Relaxed structures: Mg2NiO4

In Mg2NiO4, every O atom was replaced by S or Se. Each began in the structure of Mg2NiO4, and the atoms and the lattice relaxed within its symmetry.

Mg2NiO4 (Imma), relaxed in BEEF-vdW (VASP):
{"group": "Imma", "cell": {"a": 5.891, "b": 5.917, "c": 8.462}, "sites": [["Mg", "4d", 0.25, 0.25, 0.75], ["Mg", "4e", 0, 0.25, 0.1456], ["Ni", "4b", 0, 0, 0.5], ["O", "8h", 0, 0.0172, 0.7257], ["O", "8i", 0.2178, 0.25, 0.5003]]}

Mg2NiO4 (Imma), relaxed in LDA (SIESTA):
{"group": "Imma", "cell": {"a": 5.743, "b": 5.771, "c": 8.337}, "sites": [["Mg", "4d", 0.25, 0.25, 0.75], ["Mg", "4e", 0, 0.25, 0.1445], ["Ni", "4b", 0, 0, 0.5], ["O", "8h", 0, 0.0155, 0.7218], ["O", "8i", 0.2148, 0.25, 0.5007]]}

Mg2NiS4 (Imma), relaxed in BEEF-vdW (VASP):
{"group": "Imma", "cell": {"a": 7.092, "b": 7.333, "c": 10.479}, "sites": [["Mg", "4d", 0.25, 0.25, 0.75], ["Mg", "4e", 0, 0.25, 0.3556], ["Ni", "4a", 0, 0, 0], ["S", "8h", 0, 0.0119, 0.7786], ["S", "8i", 0.2164, 0.25, 0.9972]]}

Mg2NiS4 (Imma), relaxed in LDA (SIESTA):
{"group": "Imma", "cell": {"a": 6.755, "b": 7.172, "c": 10.536}, "sites": [["Mg", "4d", 0.25, 0.25, 0.75], ["Mg", "4e", 0, 0.25, 0.1443], ["Ni", "4b", 0, 0, 0.5], ["S", "8h", 0, 0.0046, 0.7127], ["S", "8i", 0.2192, 0.25, 0.5065]]}

Mg2NiSe4 (Imma), relaxed in BEEF-vdW (VASP):
{"group": "Imma", "cell": {"a": 7.363, "b": 7.822, "c": 11.15}, "sites": [["Mg", "4d", 0.25, 0.25, 0.75], ["Mg", "4e", 0, 0.25, 0.3552], ["Ni", "4a", 0, 0, 0], ["Se", "8h", 0, 0.0093, 0.7799], ["Se", "8i", 0.2209, 0.25, 0.9948]]}

Mg2NiSe4 (Imma), relaxed in LDA (SIESTA):
{"group": "Imma", "cell": {"a": 6.96, "b": 7.627, "c": 11.238}, "sites": [["Mg", "4d", 0.25, 0.25, 0.75], ["Mg", "4e", 0, 0.25, 0.1459], ["Ni", "4b", 0, 0, 0.5], ["Se", "8h", 0, 0.0014, 0.7114], ["Se", "8i", 0.2273, 0.25, 0.5095]]}
